Relaxed surfaces of GdSnPd6 (Fm-3m)

Miller indices refer to the conventional cell with roughly a = 8.1 Å. A slab's termination, or an adsorbate's site, needn't be the most stable one. Unless it was free, the lattice is the bulk crystal's, which may come from another functional.

A (111) slab (2 Gd, 12 Pd and 2 Sn atoms, net moment 14.1 μB), relaxed in RPBE with the first 8 atoms held:
16
Lattice="5.8402 0 0 -2.9201 5.0578 0 0 0 22.5328" pbc="T T F"
Pd 1.477 0.853 6.471
Pd 4.363 0.853 6.471
Pd 2.92 3.352 6.471
Sn 0 3.372 6.574
Gd 0 0 8.824
Pd 2.92 0 8.824
Pd -1.46 2.529 8.824
Pd 1.46 2.529 8.824
Pd 0 1.718 11.21
Sn 2.92 1.686 11.204
Pd -1.432 4.199 11.21
Pd 1.432 4.199 11.21
Pd 1.472 0.85 13.487
Pd 4.368 0.85 13.487
Pd 2.92 3.358 13.487
Gd 0 3.372 13.739

A (111) slab (2 Gd, 12 Pd and 2 Sn atoms, net moment 14.1 μB), relaxed in RPBE with the first 8 atoms held:
16
Lattice="5.8402 0 0 -2.9201 5.0578 0 0 0 22.5328" pbc="T T F"
Gd 0 3.372 6.306
Pd 1.475 0.851 6.536
Pd 4.366 0.851 6.536
Pd 2.92 3.355 6.536
Pd 0 1.686 8.824
Sn 2.92 1.686 8.824
Pd -1.46 4.215 8.824
Pd 1.46 4.215 8.824
Pd 2.92 0.016 11.179
Pd 1.474 2.521 11.179
Pd 4.367 2.521 11.179
Gd 0 0 11.285
Sn 0 3.372 13.429
Pd 1.485 0.857 13.574
Pd 4.356 0.857 13.574
Pd 2.92 3.344 13.574

A (111) slab with H added as an adsorbate (2 Gd, 1 H, 12 Pd and 2 Sn atoms, net moment 14.1 μB), relaxed in RPBE with the first 8 atoms held:
17
Lattice="5.8402 0 0 -2.9201 5.0578 0 0 0 22.5328" pbc="T T F"
Pd 1.477 0.853 6.471
Pd 4.363 0.853 6.471
Pd 2.92 3.352 6.471
Sn 0 3.372 6.574
Gd 0 0 8.824
Pd 2.92 0 8.824
Pd -1.46 2.529 8.824
Pd 1.46 2.529 8.824
Pd 0 1.717 11.226
Sn 2.921 1.687 11.166
Pd -1.433 4.2 11.226
Pd 1.434 4.2 11.226
Pd 1.477 0.853 13.515
Pd 4.364 0.853 13.515
Pd 2.921 3.353 13.515
Gd 0.001 3.372 13.744
H 2.921 1.686 14.37

A (111) slab with H added as an adsorbate (2 Gd, 1 H, 12 Pd and 2 Sn atoms, net moment 14.1 μB), relaxed in RPBE with the first 8 atoms held:
17
Lattice="5.8402 0 0 -2.9201 5.0578 0 0 0 22.5328" pbc="T T F"
Pd 1.477 0.853 6.471
Pd 4.363 0.853 6.471
Pd 2.92 3.352 6.471
Sn 0 3.372 6.574
Gd 0 0 8.824
Pd 2.92 0 8.824
Pd -1.46 2.529 8.824
Pd 1.46 2.529 8.824
Pd 0.021 1.707 11.22
Sn 2.94 1.675 11.171
Pd -1.413 4.188 11.236
Pd 1.453 4.185 11.22
Pd 1.489 0.83 13.51
Pd 4.376 0.846 13.461
Pd 2.948 3.356 13.508
Gd 0.012 3.367 13.756
H 2.168 2.121 14.537

A (111) slab with H added as an adsorbate (2 Gd, 1 H, 12 Pd and 2 Sn atoms, net moment 14.1 μB), relaxed in RPBE with the first 8 atoms held:
17
Lattice="5.8402 0 0 -2.9201 5.0578 0 0 0 22.5328" pbc="T T F"
Gd 0 3.372 6.306
Pd 1.475 0.851 6.536
Pd 4.366 0.851 6.536
Pd 2.92 3.355 6.536
Pd 0 1.686 8.824
Sn 2.92 1.686 8.824
Pd -1.46 4.215 8.824
Pd 1.46 4.215 8.824
Pd 2.92 0.02 11.194
Pd 1.477 2.52 11.194
Pd 4.363 2.52 11.194
Gd 0 0.001 11.278
Sn 0 3.374 13.435
Pd 1.486 0.861 13.63
Pd 4.352 0.86 13.63
Pd 2.921 3.342 13.63
H -0.001 0.001 14.294

A (111) slab with O added as an adsorbate (2 Gd, 1 O, 12 Pd and 2 Sn atoms, net moment 14.1 μB), relaxed in RPBE with the first 8 atoms held:
17
Lattice="5.8402 0 0 -2.9201 5.0578 0 0 0 22.5328" pbc="T T F"
Pd 1.477 0.853 6.471
Pd 4.363 0.853 6.471
Pd 2.92 3.352 6.471
Sn 0 3.372 6.574
Gd 0 0 8.824
Pd 2.92 0 8.824
Pd -1.46 2.529 8.824
Pd 1.46 2.529 8.824
Sn 2.92 1.702 11.179
Pd -1.418 4.225 11.171
Pd 1.418 4.225 11.171
Pd 0 1.748 11.269
Pd 2.92 3.388 13.371
Pd 1.462 0.853 13.464
Pd 4.378 0.853 13.464
Gd 0 3.33 14.066
O 2.92 0.176 14.911
